Relaxed structures from a DFT study of F on C's site in SiC (P63mc)

They can include metastable forms and reference structures, such as a clean host or a free molecule. Learned potentials proposed many of the starting structures, and made any amorphous part.

A periodic cell (C47FSi48, charge +2, atomic moments summing to 0.4 μB), relaxed in r2SCAN:
96
Lattice="0 0 10.0772 9.2335 5.3309 0 0 10.6619 0" pbc="T T T"
Si 3.051 5.315 0.017
Si 6.122 5.308 0.012
Si 1.513 7.971 0.014
Si 4.581 7.975 0.021
Si 3.052 10.638 0.011
Si 6.123 10.646 0.018
Si 9.205 10.645 0.013
Si 4.595 13.305 0.016
Si 7.662 13.3 0.016
C 1.516 2.646 1.888
C 3.05 5.308 1.906
C 6.127 5.31 1.905
C 1.509 7.972 1.902
C 4.59 7.974 1.908
C 7.665 7.975 1.897
C 3.048 10.641 1.904
C 6.126 10.637 1.906
C 9.205 10.637 1.905
C 4.588 13.305 1.905
C 7.667 13.302 1.904
C 9.204 15.956 1.884
Si 9.209 7.076 2.293
Si 1.511 4.427 2.518
Si 4.587 4.418 2.531
Si 3.047 7.086 2.528
Si 6.12 7.082 2.524
Si 1.517 9.742 2.515
Si 4.586 9.751 2.533
Si 7.664 9.758 2.522
Si 3.056 12.414 2.52
Si 6.125 12.415 2.528
Si 9.204 12.415 2.531
Si 7.656 15.073 2.516
F 0.026 1.671 4.115
C 1.51 4.434 4.42
C 4.593 4.427 4.428
C 3.047 7.09 4.424
C 6.115 7.081 4.425
C 1.52 9.745 4.418
C 4.581 9.754 4.43
C 7.664 9.771 4.422
C 3.056 12.414 4.422
C 6.124 12.417 4.424
C 9.202 12.411 4.429
C 7.654 15.078 4.419
Si 3.072 5.329 5.062
Si 6.122 5.31 5.066
Si 1.513 7.949 5.061
Si 4.563 7.985 5.065
Si 3.053 10.638 5.064
Si 9.203 10.646 5.066
Si 6.105 10.658 5.064
Si 4.611 13.319 5.061
Si 7.66 13.278 5.061
Si 9.205 15.698 5.147
Si 1.744 2.785 5.157
Si 7.425 8.121 5.167
C 3.051 5.312 6.944
C 6.125 5.309 6.943
C 1.509 7.971 6.941
C 4.582 7.977 6.947
C 3.047 10.641 6.94
C 6.122 10.645 6.946
C 9.205 10.641 6.942
C 4.591 13.308 6.943
C 7.664 13.301 6.942
C 1.508 2.647 6.958
C 9.202 5.314 6.951
C 7.659 7.978 6.972
Si 3.075 3.548 7.592
Si 1.513 6.197 7.582
Si 4.588 6.203 7.581
Si 7.651 6.194 7.577
Si 3.044 8.863 7.58
Si 6.1 8.879 7.594
Si 9.203 8.877 7.579
Si 1.522 11.525 7.575
Si 4.586 11.534 7.581
Si 7.663 11.526 7.581
Si 6.131 14.193 7.58
Si 9.203 14.167 7.585
C 3.06 3.538 9.473
C 1.512 6.197 9.471
C 4.589 6.201 9.471
C 7.665 6.195 9.461
C 3.048 8.864 9.47
C 6.117 8.869 9.478
C 9.205 8.865 9.463
C 1.512 11.529 9.459
C 4.587 11.531 9.47
C 7.665 11.526 9.471
C 6.131 14.195 9.47
C 9.204 14.185 9.467
Si 1.519 2.65 10.059
Si 7.656 7.978 10.063
Si 9.205 15.958 10.057

A periodic cell (C47FSi48, charge +2, atomic moments summing to 0.4 μB), relaxed in r2SCAN:
96
Lattice="0 0 10.0772 9.2335 5.3309 0 0 10.6619 0" pbc="T T T"
Si 4.608 2.672 0.002
Si 3.066 5.345 0.002
Si 6.139 5.337 0.001
Si 1.53 8.003 0.013
Si 4.601 8.005 0.001
Si 3.07 10.668 0.002
Si 6.142 10.676 0
Si 9.221 10.676 -0.001
Si 7.678 13.334 0.013
C 1.53 2.684 1.881
C 4.599 2.678 1.891
C 3.066 5.346 1.89
C 6.142 5.343 1.894
C 9.22 5.358 1.914
C 1.525 8.012 1.899
C 4.606 8.009 1.891
C 7.67 8.021 1.873
C 3.064 10.675 1.895
C 6.141 10.677 1.888
C 9.221 10.673 1.894
C 7.681 13.343 1.899
Si 9.213 7.148 2.26
Si 3.07 1.783 2.505
Si 1.531 4.471 2.509
Si 4.601 4.453 2.519
Si 7.669 4.45 2.526
Si 3.065 7.122 2.52
Si 6.133 7.115 2.504
Si 1.537 9.783 2.53
Si 4.604 9.785 2.519
Si 7.675 9.806 2.507
Si 6.14 12.453 2.519
Si 9.219 12.453 2.523
F 9.176 7.51 4.192
C 3.057 1.779 4.407
C 7.67 4.433 4.422
C 1.534 4.467 4.414
C 4.61 4.454 4.417
C 3.075 7.113 4.415
C 6.154 7.112 4.406
C 1.551 9.752 4.415
C 4.6 9.785 4.417
C 7.669 9.806 4.412
C 6.138 12.446 4.415
C 9.221 12.444 4.419
Si 4.629 2.685 5.048
Si 4.584 8.014 5.048
Si 6.119 10.695 5.048
Si 1.748 2.806 5.127
Si 6.146 5.331 5.055
Si 3.094 5.362 5.051
Si 1.535 7.978 5.053
Si 7.473 8.138 5.109
Si 3.063 10.659 5.053
Si 9.219 10.686 5.055
Si 7.677 13.314 5.053
Si 9.231 15.761 5.149
C 1.519 2.669 6.923
C 4.605 2.673 6.93
C 3.068 5.341 6.932
C 6.144 5.339 6.931
C 1.528 8.001 6.938
C 4.605 8.003 6.929
C 7.693 7.997 6.914
C 3.064 10.668 6.929
C 6.142 10.672 6.929
C 9.221 10.675 6.93
C 7.681 13.332 6.938
C 9.221 15.978 6.978
Si 3.089 3.576 7.573
Si 6.147 3.559 7.57
Si 1.532 6.23 7.57
Si 4.607 6.229 7.569
Si 7.678 6.213 7.561
Si 3.065 8.889 7.569
Si 6.125 8.905 7.566
Si 9.223 8.913 7.554
Si 1.534 11.543 7.565
Si 4.604 11.559 7.566
Si 7.679 11.56 7.57
Si 9.222 14.196 7.593
C 6.14 8.898 9.449
C 9.221 8.894 9.441
C 1.53 0.898 9.451
C 3.071 3.566 9.454
C 6.144 3.563 9.461
C 1.528 6.228 9.461
C 4.606 6.23 9.459
C 7.681 6.23 9.451
C 3.066 8.894 9.46
C 4.604 11.56 9.456
C 7.683 11.559 9.461
C 9.222 14.216 9.481
Si 1.536 2.68 10.042
Si 7.67 8.013 10.039
Si 9.221 5.335 10.058

A periodic cell (C47FSi48, charge +1), relaxed in r2SCAN:
96
Lattice="0 0 10.0772 9.2335 5.3309 0 0 10.6619 0" pbc="T T T"
Si 1.502 2.679 0.012
Si 4.602 2.682 0.003
Si 3.059 5.351 0.005
Si 9.208 5.363 0.01
Si 1.522 8.011 0.002
Si 3.061 10.677 0.001
Si 7.673 13.342 0.004
C 7.582 8.066 1.793
C 1.473 2.678 1.926
C 4.582 2.688 1.885
C 3.047 5.348 1.893
C 6.132 5.348 1.874
C 9.194 5.387 1.922
C 1.506 8.023 1.886
C 4.569 8.022 1.86
C 3.045 10.685 1.894
C 6.112 10.698 1.859
C 9.211 10.681 1.876
C 7.669 13.352 1.891
Si 3.045 1.799 2.519
Si 1.508 4.454 2.517
Si 4.593 4.462 2.509
Si 7.672 4.469 2.513
Si 3.043 7.127 2.505
Si 6.093 7.131 2.471
Si 9.056 7.21 2.488
Si 1.506 9.797 2.518
Si 4.588 9.793 2.501
Si 7.644 9.822 2.47
Si 6.126 12.465 2.504
Si 9.208 12.456 2.509
C 1.521 4.416 4.424
C 4.621 4.453 4.407
C 7.711 4.478 4.42
C 3.064 7.098 4.401
C 6.093 7.112 4.363
C 1.567 9.728 4.417
C 4.612 9.78 4.398
C 7.663 9.83 4.362
C 3.143 12.445 4.417
C 9.23 12.438 4.407
C 6.165 12.464 4.4
F 0.627 1.439 4.862
Si 7.627 8.039 4.863
Si 3.091 5.338 5.043
Si 6.146 5.36 5.032
Si 1.546 7.956 5.041
Si 4.589 8.004 5.02
Si 3.098 10.657 5.044
Si 6.14 10.688 5.021
Si 9.208 10.662 5.032
Si 4.661 13.349 5.041
Si 7.699 13.321 5.042
Si 1.785 2.747 5.16
Si 0.052 10.421 5.157
C 7.726 7.985 6.817
C 4.622 2.68 6.93
C 3.076 5.337 6.928
C 6.149 5.342 6.912
C 1.532 7.993 6.929
C 4.607 8.003 6.901
C 3.076 10.669 6.924
C 6.151 10.676 6.901
C 9.225 10.669 6.913
C 7.694 13.335 6.926
C 1.573 2.683 6.972
C 0.006 10.636 6.969
Si 7.689 6.228 7.527
Si 6.157 8.89 7.492
Si 9.231 8.895 7.528
Si 3.104 3.579 7.602
Si 6.157 3.567 7.558
Si 1.534 6.221 7.559
Si 4.614 6.234 7.55
Si 3.072 8.89 7.554
Si 1.552 11.55 7.585
Si 4.616 11.561 7.554
Si 7.686 11.556 7.55
Si 9.23 14.193 7.6
C 6.142 3.57 9.448
C 1.524 6.234 9.449
C 4.599 6.234 9.444
C 7.678 6.242 9.424
C 3.055 8.903 9.444
C 6.128 8.907 9.388
C 9.21 8.899 9.426
C 4.595 11.571 9.444
C 7.679 11.568 9.444
C 1.522 0.905 9.467
C 3.06 3.571 9.482
C 9.216 14.233 9.479
Si 4.595 8.017 10.048
Si 7.65 8.027 10.015
Si 6.132 10.679 10.047
Si 6.14 5.348 10.061
Si 9.216 10.676 10.062

A periodic cell (C47FSi48, charge +1), relaxed in r2SCAN:
96
Lattice="0 0 10.0772 9.2335 5.3309 0 0 10.6619 0" pbc="T T T"
Si 6.148 5.316 0.014
Si 1.538 7.988 0.019
Si 4.61 7.989 0.015
Si 3.077 10.65 0.003
Si 6.154 10.654 0.018
Si 9.232 10.655 0.001
Si 7.692 13.312 0.015
C 1.606 2.695 1.794
C 0.001 0.006 1.908
C -0.001 5.323 1.895
C 3.092 5.339 1.881
C 6.154 5.321 1.897
C 1.536 8 1.909
C 4.624 7.989 1.899
C 7.706 7.984 1.903
C 6.165 10.645 1.908
C 3.077 10.651 1.896
C 4.635 13.322 1.881
C 7.698 13.323 1.898
Si 0.065 1.809 2.247
Si 4.616 4.434 2.52
Si 1.558 4.463 2.488
Si 3.077 7.117 2.527
Si 6.148 7.087 2.534
Si 1.532 9.778 2.544
Si 4.618 9.762 2.53
Si 7.703 9.754 2.546
Si 3.108 12.432 2.486
Si 6.167 12.421 2.527
Si 9.23 12.433 2.53
Si 7.679 15.094 2.533
F 0.515 2.127 3.935
C 4.591 4.419 4.416
C 1.565 4.48 4.398
C 3.047 7.139 4.419
C 6.083 7.061 4.422
C 7.717 9.662 4.441
C 1.46 9.836 4.44
C 4.596 9.757 4.423
C 3.116 12.427 4.395
C 6.165 12.384 4.418
C 9.216 12.417 4.423
C 7.625 15.046 4.42
Si 6.111 5.295 5.05
Si 3.086 5.369 5.04
Si 9.223 10.633 5.048
Si 3.054 10.653 5.048
Si 4.652 13.302 5.039
Si 1.767 2.794 5.059
Si 9.061 5.314 5.146
Si 7.607 7.839 5.148
Si 1.495 8.017 5.053
Si 4.584 7.992 5.052
Si 6.158 10.602 5.054
Si 7.678 13.283 5.051
C 1.513 2.642 6.881
C 3.071 5.332 6.923
C 6.143 5.313 6.939
C 1.523 7.99 6.937
C 4.602 7.988 6.939
C 6.148 10.639 6.938
C 9.226 10.648 6.93
C 3.066 10.651 6.929
C 4.618 13.307 6.921
C 7.686 13.305 6.938
C 7.661 7.972 7.002
C 9.203 15.96 7.002
Si 3.096 3.557 7.537
Si 1.53 6.211 7.563
Si 4.612 6.213 7.569
Si 7.672 6.196 7.606
Si 3.065 8.872 7.569
Si 6.131 8.876 7.588
Si 9.212 8.878 7.551
Si 1.526 11.522 7.551
Si 4.611 11.533 7.563
Si 7.684 11.531 7.569
Si 6.154 14.199 7.567
Si 9.22 14.182 7.588
C 0.005 3.545 9.444
C 3.101 3.559 9.415
C 1.54 11.545 9.443
C 1.539 6.213 9.459
C 4.621 6.217 9.459
C 7.686 6.204 9.484
C 3.073 8.876 9.463
C 6.145 8.881 9.48
C 4.616 11.539 9.459
C 7.692 11.537 9.463
C 6.162 14.206 9.458
C 9.231 14.196 9.48
Si 1.571 2.674 10.007
Si 3.083 5.333 10.068
Si 7.687 7.989 10.061
Si 4.627 13.317 10.068
Si 9.231 15.976 10.063

A periodic cell (C47FSi48, atomic moments summing to 0.3 μB), relaxed in r2SCAN:
96
Lattice="0 0 10.0772 9.2335 5.3309 0 0 10.6619 0" pbc="T T T"
C 1.616 2.712 1.816
C 3.089 5.349 1.866
C 6.152 5.33 1.877
C 1.535 8.008 1.887
C 4.614 8 1.873
C 7.66 8.009 1.879
C 3.072 10.665 1.879
C 6.162 10.654 1.886
C 9.232 10.657 1.879
C 4.636 13.33 1.866
C 7.695 13.324 1.874
C 9.226 15.958 1.88
Si 0.031 1.796 1.99
Si 4.614 4.442 2.502
Si 1.559 4.463 2.486
Si 3.074 7.126 2.502
Si 6.138 7.102 2.513
Si 1.523 9.787 2.529
Si 4.615 9.771 2.508
Si 7.697 9.755 2.529
Si 3.105 12.449 2.486
Si 6.167 12.428 2.503
Si 9.23 12.44 2.508
Si 7.68 15.094 2.513
F 0.599 2.119 4.058
C 4.593 4.43 4.398
C 1.579 4.505 4.39
C 6.072 7.073 4.4
C 3.05 7.158 4.398
C 7.725 9.662 4.425
C 4.6 9.771 4.402
C 1.456 9.859 4.425
C 3.152 12.445 4.39
C 6.181 12.392 4.398
C 9.222 12.427 4.402
C 7.622 15.051 4.4
Si 1.783 2.807 5.033
Si -0.001 5.311 5.027
Si 6.115 5.308 5.024
Si 3.092 5.389 5.024
Si 1.497 8.037 5.032
Si 4.585 8.008 5.031
Si 6.167 10.609 5.032
Si 3.06 10.673 5.027
Si 4.673 13.313 5.024
Si 7.687 13.295 5.031
Si 9.042 5.361 5.107
Si 7.623 7.818 5.108
C 1.53 2.663 6.864
C 3.075 5.343 6.907
C 6.141 5.324 6.912
C 1.528 8.004 6.916
C 4.605 7.999 6.918
C 3.075 10.663 6.906
C 6.154 10.651 6.917
C 9.231 10.662 6.907
C 4.624 13.322 6.908
C 7.691 13.318 6.918
C 7.665 7.984 6.97
C 9.208 15.977 6.969
Si 3.095 3.565 7.535
Si 1.533 6.226 7.545
Si 3.069 8.887 7.549
Si 9.216 8.889 7.526
Si 1.534 11.537 7.526
Si 4.617 11.544 7.546
Si 7.69 11.543 7.55
Si 4.614 6.224 7.55
Si 7.672 6.208 7.579
Si 6.139 8.886 7.567
Si 6.158 14.212 7.551
Si 9.226 14.203 7.567
C 0.002 3.569 9.411
C 3.084 3.559 9.412
C 1.538 6.227 9.442
C 4.615 6.224 9.44
C 7.669 6.205 9.447
C 3.076 8.886 9.443
C 1.551 11.546 9.411
C 4.621 11.548 9.443
C 7.693 11.55 9.444
C 6.158 14.214 9.441
C 6.154 8.884 9.451
C 9.232 14.217 9.451
Si 1.535 2.665 10.02
Si 3.077 5.336 10.054
Si 6.145 5.326 10.069
Si 9.228 5.354 10.058
Si 1.534 8.005 10.073
Si 4.616 7.999 10.067
Si 7.711 7.982 10.056
Si 3.076 10.662 10.059
Si 6.159 10.655 10.073
Si 9.231 10.663 10.06
Si 4.619 13.326 10.054
Si 7.696 13.328 10.068

A periodic cell (C47FSi48, charge -1), relaxed in r2SCAN:
96
Lattice="0 0 10.0772 9.2335 5.3309 0 0 10.6619 0" pbc="T T T"
Si 0.022 0.034 0.001
Si 4.622 8.026 0.005
Si 7.726 8.015 0.02
Si 6.169 10.693 0.005
C 1.648 2.743 1.784
C 0.043 0.067 1.916
C 4.665 2.703 1.856
C 0.018 5.353 1.862
C 3.116 5.377 1.856
C 6.18 5.371 1.881
C 1.56 8.027 1.878
C 4.641 8.03 1.887
C 7.761 8.017 1.933
C 3.103 10.693 1.858
C 6.182 10.691 1.892
C 7.723 13.368 1.877
Si 3.138 1.811 2.466
Si 0.192 1.884 2.543
Si 1.58 4.498 2.468
Si 4.642 4.476 2.502
Si 7.723 4.49 2.522
Si 0.018 7.13 2.504
Si 3.092 7.145 2.521
Si 6.181 7.141 2.527
Si 1.562 9.81 2.512
Si 4.632 9.807 2.512
Si 7.72 9.791 2.522
Si 6.192 12.472 2.518
C 7.625 4.435 4.385
C 1.558 4.489 4.357
C 4.615 4.461 4.395
C 3.036 7.134 4.412
C 6.058 7.136 4.418
C 1.583 9.804 4.378
C 4.609 9.797 4.407
C 7.7 9.756 4.423
C 6.178 12.441 4.409
C 9.224 12.409 4.381
C 3.133 12.457 4.357
Si 1.565 2.679 4.829
F 8.55 6.877 4.898
Si 4.646 2.684 5.013
Si 0.014 5.331 5.022
Si 6.138 5.349 5.03
Si 3.081 5.361 5.014
Si 4.544 8.027 5.039
Si 3.078 10.697 5.017
Si 6.146 10.683 5.04
Si 1.462 8.034 5.07
Si 7.74 13.341 5.064
Si 7.433 8.079 5.167
Si 9.214 15.41 5.266
C 1.497 2.668 6.795
C 4.615 2.683 6.895
C 0 5.348 6.91
C 3.076 5.347 6.896
C 6.155 5.355 6.919
C 4.601 8.026 6.928
C 3.069 10.685 6.908
C 6.142 10.681 6.928
C 9.216 5.357 7.003
C 1.562 7.989 6.954
C 7.629 8.045 6.988
C 7.662 13.319 6.951
Si 1.523 0.919 7.517
Si 3.063 3.566 7.472
Si 6.155 3.569 7.547
Si 4.61 6.245 7.54
Si 9.225 8.898 7.516
Si 4.611 11.579 7.54
Si 9.23 14.21 7.511
Si 1.551 6.23 7.551
Si 7.69 6.25 7.579
Si 3.07 8.9 7.557
Si 6.118 8.924 7.597
Si 7.685 11.566 7.555
C 1.558 0.925 9.421
C 0.019 3.571 9.42
C 3.101 3.586 9.379
C 6.173 3.587 9.441
C 1.55 6.238 9.444
C 4.63 6.254 9.436
C 3.089 8.916 9.449
C 4.633 11.579 9.436
C 7.706 11.569 9.448
C 7.704 6.248 9.468
C 0.016 8.907 9.454
C 6.165 8.914 9.486
Si 1.578 2.703 10.014
Si 4.636 2.699 10.042
Si 3.095 5.358 10.043
Si 0.011 5.348 10.055
Si 6.166 5.362 10.072
Si 1.545 8.024 10.069
Si 3.091 10.694 10.053
Si 7.718 13.357 10.067

A periodic cell (C47FSi48, charge -1), relaxed in r2SCAN:
96
Lattice="0 0 10.0772 9.2335 5.3309 0 0 10.6619 0" pbc="T T T"
Si 0.028 1.776 1.812
C 7.658 8.033 1.848
C 1.643 2.677 1.888
C 0.042 5.313 1.882
C 3.116 5.314 1.886
C 6.205 5.326 1.88
C 1.585 7.979 1.873
C 4.641 7.986 1.87
C 0.054 10.591 1.887
C 3.124 10.65 1.876
C 6.19 10.668 1.868
C 4.668 13.319 1.872
C 7.74 13.327 1.886
Si 1.579 4.403 2.527
Si 4.659 4.429 2.504
Si 0.044 7.1 2.504
Si 3.109 7.085 2.497
Si 6.176 7.111 2.495
Si 1.587 9.75 2.51
Si 4.663 9.761 2.499
Si 7.712 9.774 2.495
Si 3.134 12.43 2.511
Si 6.203 12.443 2.497
Si 7.758 15.109 2.527
F 8.673 7.447 4.154
C 1.542 4.323 4.425
C 4.669 4.43 4.399
C 7.814 4.518 4.425
C 0.05 7.09 4.399
C 3.091 7.051 4.397
C 6.111 7.103 4.399
C 1.658 9.705 4.397
C 4.68 9.752 4.396
C 7.69 9.834 4.398
C 3.204 12.397 4.397
C 6.226 12.473 4.398
Si 0.038 5.304 5.027
Si 3.102 5.264 5.03
Si 6.212 5.332 5.025
Si 1.585 7.956 5.031
Si 4.598 7.972 5.027
Si 7.477 8.136 5.049
Si 3.162 10.631 5.019
Si 6.182 10.712 5.027
Si 4.687 13.329 5.029
Si 7.774 13.358 5.029
Si 1.642 2.467 5.095
Si 0.243 10.691 5.094
C 0.042 5.328 6.902
C 3.117 5.312 6.915
C 6.192 5.319 6.901
C 1.582 7.981 6.918
C 4.648 7.982 6.912
C 7.733 7.989 6.877
C 3.134 10.645 6.903
C 6.196 10.664 6.912
C 4.666 13.321 6.916
C 7.746 13.327 6.915
C 1.601 2.647 6.957
C 0.063 10.642 6.958
Si 0.054 3.555 7.526
Si 4.656 6.202 7.546
Si 7.735 6.194 7.524
Si 7.742 11.548 7.547
Si 3.13 3.544 7.57
Si 1.582 6.205 7.551
Si 0.049 8.871 7.57
Si 3.118 8.875 7.553
Si 6.18 8.887 7.552
Si 1.605 11.53 7.572
Si 4.66 11.546 7.553
Si 6.204 14.208 7.55
C 3.113 3.537 9.448
C 0.042 3.581 9.394
C 1.584 6.212 9.444
C 4.652 6.205 9.444
C 7.707 6.194 9.389
C 0.048 8.888 9.448
C 3.125 8.87 9.443
C 6.205 8.873 9.425
C 1.626 11.517 9.428
C 4.667 11.542 9.442
C 7.74 11.552 9.443
C 6.199 14.205 9.444
Si 7.787 7.958 10.049
Si 0.047 0.062 10.074
Si 1.525 2.619 10.073
Si 0.043 5.322 10.058
Si 3.111 5.306 10.072
Si 6.199 5.321 10.056
Si 1.577 7.994 10.066
Si 4.664 7.984 10.059
Si 3.131 10.646 10.064
Si 6.204 10.651 10.057
Si 4.651 13.318 10.064
Si 7.747 13.334 10.071

A periodic cell (C47FSi48, charge +1), relaxed in r2SCAN:
96
Lattice="0 0 10.0772 9.2335 5.3309 0 0 10.6619 0" pbc="T T T"
Si 0.019 0.04 0.009
Si 6.169 5.354 0
Si 1.552 8.02 0.002
Si 4.626 8.019 0
Si 7.724 8.02 0.009
Si 6.166 10.69 0.001
Si 7.705 13.352 0
C 1.643 2.744 1.79
C 0.033 0.066 1.921
C 4.658 2.7 1.855
C 0.015 5.359 1.874
C 3.114 5.376 1.857
C 6.18 5.363 1.893
C 1.557 8.029 1.889
C 4.644 8.026 1.884
C 7.752 8.02 1.921
C 3.094 10.688 1.873
C 6.177 10.687 1.888
C 7.718 13.362 1.883
Si 3.131 1.81 2.467
Si 0.165 1.891 2.486
Si 1.578 4.5 2.467
Si 4.636 4.47 2.499
Si 7.718 4.475 2.515
Si 0.015 7.135 2.506
Si 3.098 7.143 2.503
Si 6.18 7.138 2.516
Si 1.551 9.808 2.511
Si 4.631 9.8 2.507
Si 7.715 9.795 2.513
Si 6.18 12.465 2.503
C 1.562 4.508 4.358
C 4.614 4.459 4.395
C 3.058 7.143 4.399
C 6.088 7.123 4.416
C 1.516 9.82 4.419
C 4.604 9.792 4.405
C 7.707 9.756 4.42
C 6.161 12.431 4.399
C 9.228 12.446 4.405
C 3.13 12.455 4.358
C 7.659 15.066 4.415
Si 1.596 2.717 4.859
F 8.608 6.766 4.878
Si 4.634 2.682 5.017
Si 0.018 5.341 5.03
Si 6.129 5.333 5.043
Si 3.085 5.365 5.018
Si 1.527 7.999 5.041
Si 4.564 8.026 5.039
Si 3.081 10.7 5.03
Si 6.137 10.678 5.04
Si 7.68 13.294 5.038
Si 7.447 8.086 5.157
Si 9.173 15.758 5.157
C 1.499 2.662 6.812
C 4.618 2.68 6.898
C 0 5.348 6.911
C 6.152 5.346 6.923
C 3.076 5.353 6.899
C 1.534 8.011 6.925
C 4.605 8.018 6.927
C 3.076 10.682 6.911
C 6.149 10.676 6.925
C 7.692 13.332 6.926
C 7.655 8.023 6.97
C 9.221 15.973 6.969
Si 1.539 0.906 7.525
Si 3.07 3.567 7.491
Si 1.542 6.233 7.548
Si 9.232 8.904 7.526
Si 4.614 11.573 7.547
Si 6.154 3.566 7.551
Si 4.613 6.238 7.552
Si 7.677 6.227 7.585
Si 3.072 8.906 7.556
Si 6.126 8.918 7.599
Si 7.693 11.561 7.557
Si 9.232 14.2 7.596
C 1.552 0.92 9.423
C 0.018 3.579 9.424
C 3.099 3.585 9.386
C 6.173 3.581 9.441
C 1.55 6.246 9.441
C 4.635 6.246 9.443
C 3.088 8.907 9.447
C 4.628 11.572 9.441
C 7.703 11.574 9.447
C 7.708 6.245 9.465
C 0.013 8.911 9.475
C 6.168 8.909 9.478
Si 1.575 2.705 10.013
Si 4.631 2.693 10.043
Si 3.095 5.357 10.045
Si 0.01 5.356 10.059
Si 3.085 10.685 10.059

A periodic cell (C91FSi92, charge +3), relaxed in r2SCAN:
184
Lattice="1.5389 7.9964 10.0772 10.7724 7.9964 0 -9.2335 10.6619 0" pbc="T T T"
Si 6.155 5.335 0.002
Si -4.617 7.995 -0.001
Si -1.544 7.994 0.003
Si 1.542 7.993 0.002
Si 4.617 7.995 -0.001
Si -3.079 10.658 0.002
Si -0.001 10.661 0.003
Si 3.079 10.657 0.001
Si -4.615 13.322 0
Si -1.539 13.323 0.002
Si 1.536 13.322 0.003
Si 4.619 13.323 0.002
Si 3.08 15.991 0
C 1.544 2.667 1.893
C -0.001 5.327 1.891
C 3.075 5.326 1.887
C -4.618 7.994 1.887
C -1.539 7.994 1.889
C 1.538 7.994 1.888
C 4.617 7.994 1.888
C 7.694 7.995 1.891
C -6.157 10.659 1.891
C -3.079 10.66 1.888
C 0 10.662 1.886
C 3.078 10.661 1.887
C 6.157 10.66 1.888
C 9.228 10.663 1.894
C -4.619 13.325 1.889
C -1.538 13.327 1.887
C 1.539 13.327 1.887
C 4.616 13.326 1.888
C 7.694 13.324 1.889
C -3.079 15.991 1.889
C 0.001 15.993 1.888
C 3.076 15.992 1.888
C 1.539 18.652 1.895
Si 10.772 9.774 2.223
Si -1.541 4.457 2.505
Si 1.538 4.456 2.505
Si -3.079 7.109 2.514
Si -0.001 7.112 2.517
Si 3.077 7.109 2.513
Si 6.15 7.104 2.518
Si -4.612 9.768 2.518
Si -1.538 9.772 2.517
Si 1.539 9.772 2.516
Si 4.613 9.771 2.514
Si 7.68 9.765 2.505
Si -6.143 12.429 2.506
Si -3.075 12.434 2.514
Si 0 12.436 2.52
Si 3.077 12.436 2.52
Si 6.152 12.439 2.516
Si -4.616 15.104 2.516
Si -1.541 15.101 2.516
Si 1.538 15.099 2.519
Si 4.62 15.101 2.517
Si -0.013 17.761 2.506
Si 3.09 17.759 2.506
C 1.53 4.442 4.407
C 0 7.103 4.412
C 3.075 7.109 4.409
C -4.618 9.773 4.413
C -1.538 9.772 4.411
C 1.539 9.77 4.411
C 4.612 9.767 4.41
C 7.698 9.764 4.407
C -6.161 12.429 4.407
C -3.076 12.434 4.41
C -0.002 12.436 4.414
C 3.077 12.436 4.415
C 6.154 12.438 4.414
C 9.24 12.441 4.407
C -4.616 15.104 4.413
C -1.545 15.101 4.412
C 1.538 15.098 4.416
C 4.622 15.101 4.412
C 7.697 15.108 4.41
C -3.077 17.77 4.413
C -0.008 17.774 4.409
C 3.084 17.772 4.408
F 1.555 20.463 4.392
Si -1.537 8.001 5.039
Si 1.536 8 5.037
Si 4.615 7.994 5.04
Si -3.073 10.656 5.039
Si 0.001 10.659 5.036
Si 3.072 10.661 5.037
Si 6.118 10.671 5.044
Si -4.583 13.335 5.045
Si -1.536 13.321 5.041
Si 1.537 13.315 5.04
Si 4.61 13.323 5.04
Si 7.666 13.354 5.045
Si 3.086 15.949 5.047
Si -6.131 16.016 5.044
Si -3.077 15.994 5.042
Si -0.009 15.95 5.048
Si 6.157 15.993 5.041
Si -0.001 5.348 5.055
Si 8.987 10.805 5.136
Si 1.539 18.358 5.143
Si -1.556 18.649 5.057
Si 4.633 18.647 5.056
Si 3.312 21.459 5.132
C 1.539 7.997 6.925
C -3.076 10.662 6.926
C 0.001 10.662 6.926
C 3.079 10.661 6.926
C 6.154 10.659 6.927
C -4.616 13.324 6.927
C -1.541 13.325 6.927
C 1.538 13.325 6.928
C 4.619 13.326 6.927
C 7.696 13.329 6.928
C 10.772 13.331 6.929
C -6.158 15.993 6.927
C -3.08 15.991 6.927
C -0.004 15.988 6.93
C 3.08 15.988 6.929
C 6.159 15.992 6.926
C 9.235 15.995 6.925
C -4.62 18.656 6.925
C -1.544 18.656 6.929
C 1.538 18.665 6.93
C 4.619 18.654 6.928
C 0.008 21.317 6.927
C 3.067 21.317 6.926
Si 1.539 11.549 7.55
Si -0.001 8.886 7.551
Si 3.077 8.886 7.551
Si -1.538 11.548 7.554
Si 4.612 11.552 7.555
Si 7.666 11.566 7.578
Si -3.074 14.216 7.561
Si -0.002 14.205 7.56
Si 3.079 14.205 7.56
Si 6.152 14.219 7.561
Si 9.231 14.227 7.562
Si 1.539 16.842 7.582
Si -7.693 16.889 7.558
Si -4.615 16.883 7.56
Si -1.546 16.874 7.564
Si 4.624 16.872 7.563
Si 7.697 16.882 7.558
Si -3.089 19.543 7.562
Si -0.021 19.534 7.566
Si 3.097 19.533 7.565
Si 6.164 19.541 7.563
Si 1.538 22.233 7.565
Si 4.643 22.224 7.577
C 3.08 8.883 9.45
C 1.54 11.551 9.449
C 0 19.545 9.446
C 3.076 19.544 9.445
C 1.538 22.209 9.446
C -1.543 11.553 9.453
C 4.622 11.551 9.452
C -3.08 14.215 9.453
C -0.002 14.214 9.453
C 3.078 14.213 9.452
C 6.157 14.215 9.452
C 9.234 14.216 9.454
C -4.619 16.879 9.453
C -1.539 16.88 9.452
C 1.538 16.88 9.457
C 4.616 16.878 9.451
C 7.694 16.881 9.453
C 10.772 16.881 9.45
C -3.079 19.545 9.453
C 6.153 19.545 9.452
C -1.538 22.211 9.456
C 4.613 22.208 9.455
C 3.076 24.872 9.454
Si 1.539 7.988 10.037
Si -0.008 10.668 10.037
Si 3.086 10.666 10.037
Si -1.542 13.331 10.075
Si 1.538 13.332 10.071
Si 4.619 13.331 10.074
Si 9.228 15.992 10.07
Si -4.613 18.653 10.071
Si 7.69 18.657 10.074
Si 1.534 23.986 10.076
